Relaxed structures from a DFT study of the gas-phase ligand exchange Mo(N(CH3)2)4 + BH3 → MoH(N(CH3)2)3 + BH2N(CH3)2

They can include metastable forms and fragments. Learned potentials proposed many of the starting structures.

A free molecule (6 C, 19 H, 1 Mo and 3 N atoms, triplet), relaxed in ωB97X-D3(BJ):
29
pbc="F F F"
Mo -0.005 0.195 -0.417
C -2.587 1.856 -0.249
H -3.579 1.401 -0.059
H -2.427 1.889 -1.336
H -2.621 2.899 0.124
N -1.527 1.102 0.387
C -1.665 1.01 1.826
H -1.665 2.009 2.306
H -0.82 0.445 2.263
H -2.598 0.491 2.124
C -0.611 -2.599 0.12
H 0.162 -3.379 0.273
H -1.569 -3.111 -0.097
H -0.741 -2.071 1.083
N -0.246 -1.667 -0.927
C -0.09 -2.288 -2.226
H 0.7 -3.065 -2.21
H 0.187 -1.533 -2.975
H -1.029 -2.774 -2.557
C 2.321 0.06 1.322
H 1.628 -0.724 1.681
H 3.279 -0.443 1.085
H 2.501 0.753 2.168
N 1.768 0.739 0.168
C 2.637 1.764 -0.372
H 3.606 1.339 -0.7
H 2.163 2.243 -1.239
H 2.855 2.548 0.38
H -0.028 0.911 -1.945

A free molecule (6 C, 19 H, 1 Mo and 3 N atoms, singlet), relaxed in ωB97X-D3(BJ):
29
pbc="F F F"
Mo -0.077 -0.468 0.637
C 2.774 -1.002 0.173
H 2.401 -1.939 0.621
H 3.658 -0.691 0.762
H 3.115 -1.217 -0.859
N 1.733 0.01 0.205
C 2.102 1.227 -0.493
H 2.375 1.036 -1.549
H 2.968 1.719 -0.01
H 1.261 1.939 -0.479
C -0.498 -2.591 -1.329
H 0.019 -3.09 -0.491
H -1.406 -3.184 -1.547
H 0.159 -2.635 -2.22
N -0.828 -1.226 -0.961
C -1.368 -0.45 -2.061
H -1.547 0.588 -1.737
H -0.681 -0.427 -2.93
H -2.332 -0.866 -2.41
C -2.509 1.13 1.152
H -2.777 2.055 0.605
H -2.903 0.27 0.589
H -3.014 1.162 2.135
N -1.068 1.009 1.297
C -0.472 2.082 2.078
H -0.625 3.062 1.585
H 0.61 1.913 2.183
H -0.914 2.14 3.089
H -0.157 -1.556 1.965

The products' complex (1 B, 8 C, 27 H, 1 Mo and 4 N atoms, singlet), relaxed in ωB97X-D3(BJ):
41
pbc="F F F"
Mo 0.319 -0.411 -0.302
C -1.971 0.085 1.658
H -2.907 0.595 1.951
H -2.242 -0.874 1.196
H -1.386 -0.116 2.571
N -1.203 0.902 0.712
C -0.863 2.174 1.361
H -0.162 2.751 0.746
H -1.773 2.783 1.502
H -0.398 2.012 2.344
C 1.132 -3.107 0.964
H 1.965 -2.522 1.375
H 1.547 -3.91 0.328
H 0.585 -3.583 1.799
N 0.26 -2.24 0.204
C -0.885 -2.884 -0.415
H -1.56 -3.324 0.341
H -0.579 -3.671 -1.127
H -1.478 -2.136 -0.978
C -1.216 0.203 -2.941
H -1.913 0.85 -3.504
H -0.342 -0.027 -3.569
H -1.742 -0.732 -2.711
N -0.793 0.86 -1.704
C -0.015 2.06 -2.039
H -0.663 2.811 -2.526
H 0.409 2.513 -1.134
H 0.819 1.801 -2.709
C 3.191 0.368 0.167
H 3.567 1.395 0.339
H 3.211 0.156 -0.907
H 3.886 -0.324 0.681
N 1.832 0.221 0.683
C 1.817 0.527 2.108
H 0.836 0.296 2.541
H 2.057 1.588 2.312
H 2.57 -0.086 2.64
B -1.956 1.097 -0.668
H 1.274 -0.496 -1.711
H -2.469 2.203 -0.777
H -2.761 0.191 -0.802

The products' complex (1 B, 8 C, 27 H, 1 Mo and 4 N atoms, singlet), relaxed in ωB97X-V:
41
pbc="F F F"
Mo 0.329 -0.423 -0.3
C -1.985 0.089 1.67
H -2.924 0.606 1.948
H -2.256 -0.876 1.219
H -1.409 -0.1 2.594
N -1.206 0.896 0.721
C -0.877 2.176 1.369
H -0.183 2.763 0.752
H -1.796 2.775 1.51
H -0.41 2.02 2.354
C 1.127 -3.135 0.977
H 1.961 -2.564 1.408
H 1.544 -3.94 0.341
H 0.559 -3.612 1.799
N 0.277 -2.253 0.206
C -0.865 -2.884 -0.435
H -1.56 -3.32 0.308
H -0.556 -3.673 -1.145
H -1.442 -2.128 -1.008
C -1.226 0.216 -2.949
H -1.918 0.88 -3.502
H -0.356 -0.015 -3.585
H -1.765 -0.717 -2.732
N -0.794 0.856 -1.703
C -0.024 2.064 -2.04
H -0.681 2.81 -2.525
H 0.402 2.524 -1.136
H 0.81 1.813 -2.716
C 3.209 0.356 0.167
H 3.584 1.388 0.323
H 3.238 0.125 -0.904
H 3.904 -0.325 0.699
N 1.846 0.217 0.681
C 1.835 0.548 2.103
H 0.854 0.327 2.547
H 2.078 1.614 2.286
H 2.591 -0.055 2.644
B -1.958 1.09 -0.663
H 1.284 -0.508 -1.71
H -2.476 2.196 -0.773
H -2.765 0.181 -0.799

An intermediate (1 B, 8 C, 27 H, 1 Mo and 4 N atoms, singlet), relaxed in ωB97X-V:
41
pbc="F F F"
Mo -0.105 -0.142 0.021
C -0.181 -1.945 -2.287
H 0.892 -1.87 -2.042
H -0.299 -1.728 -3.367
H -0.498 -2.995 -2.125
N -0.966 -1.015 -1.478
C -2.386 -1.163 -1.773
H -2.569 -1.003 -2.854
H -2.753 -2.179 -1.523
H -2.977 -0.428 -1.21
C 2.82 0.504 0.309
H 3.162 1.558 0.353
H 3.682 -0.103 -0.034
H 2.561 0.181 1.331
N 1.681 0.335 -0.582
C 1.988 0.799 -1.928
H 1.106 0.697 -2.581
H 2.813 0.205 -2.371
H 2.309 1.86 -1.94
C -0.764 -1.734 2.569
H -0.191 -1.844 3.511
H -1.511 -0.942 2.71
H -1.293 -2.692 2.392
N 0.136 -1.403 1.471
C 1.172 -2.425 1.339
H 0.735 -3.433 1.186
H 1.834 -2.206 0.486
H 1.799 -2.473 2.252
C -0.765 2.717 -0.662
H 0.248 3.003 -0.992
H -1.328 3.63 -0.399
H -1.29 2.216 -1.489
N -0.694 1.812 0.496
C 0.076 2.424 1.59
H 1.081 2.715 1.24
H 0.174 1.706 2.418
H -0.445 3.321 1.969
B -2.07 1.193 0.931
H -2.978 1.576 0.221
H -1.938 -0.054 0.718
H -2.267 1.326 2.121
